Relaxed surfaces of HgAgBF10 (R-3)

Miller indices refer to the conventional cell with roughly a = 5.0 Å, c = 48.2 Å. A slab's termination, or an adsorbate's site, needn't be the most stable one. Unless it was free, the lattice is the bulk crystal's, which may come from another functional.

A (0001) slab (2 Ag, 2 B, 20 F and 2 Hg atoms), relaxed in r2SCAN+rVV10:
26
Lattice="4.9919 0 0 -2.496 4.3232 0 0 0 27.2146" pbc="T T F"
F 1.736 0.117 7.192
F 4.023 1.445 7.192
F 1.729 2.761 7.192
Ag 2.496 1.441 8.253
F 3.301 0.101 9.408
F 0.933 1.414 9.408
F 3.254 2.808 9.408
Hg 0 2.882 10.868
F 1.271 0.348 11.886
F 4.055 0.927 11.886
F 2.162 3.049 11.886
B 0 0 12.39
F 0 2.882 13.45
F 0 0 13.764
B 0 2.882 14.825
F 0.937 1.955 15.329
F -1.271 2.534 15.329
F 0.334 4.157 15.329
Hg 0 0 16.347
F 1.738 0.074 17.806
F 4.059 1.468 17.806
F 1.691 2.781 17.806
Ag 2.496 1.441 18.962
F 3.263 0.121 20.022
F 0.969 1.437 20.022
F 3.256 2.765 20.022

A (0001) slab (2 Ag, 2 B, 20 F and 2 Hg atoms), relaxed in r2SCAN+rVV10:
26
Lattice="4.9919 0 0 -2.496 4.3232 0 0 0 29.7546" pbc="T T F"
F 0 0 6.99
B 0 0 8.319
F 0.559 1.202 8.864
F -1.734 3.238 8.864
F 1.175 4.206 8.864
Hg 2.496 1.441 10.115
F -0.695 1.496 11.49
F 1.548 2.973 11.49
F -0.853 4.177 11.49
Ag 0 2.882 12.659
F 0.802 1.576 13.717
F -1.533 2.841 13.717
F 0.73 4.23 13.717
F 1.766 0.093 16.038
F 4.029 1.483 16.038
F 1.694 2.748 16.038
Ag 2.496 1.441 17.095
F 3.349 0.146 18.265
F 0.948 1.35 18.265
F 3.191 2.827 18.265
Hg 0 2.882 19.639
F 1.321 0.117 20.891
F 4.23 1.085 20.891
F 1.937 3.121 20.891
B 0 0 21.435
F 0 0 22.764
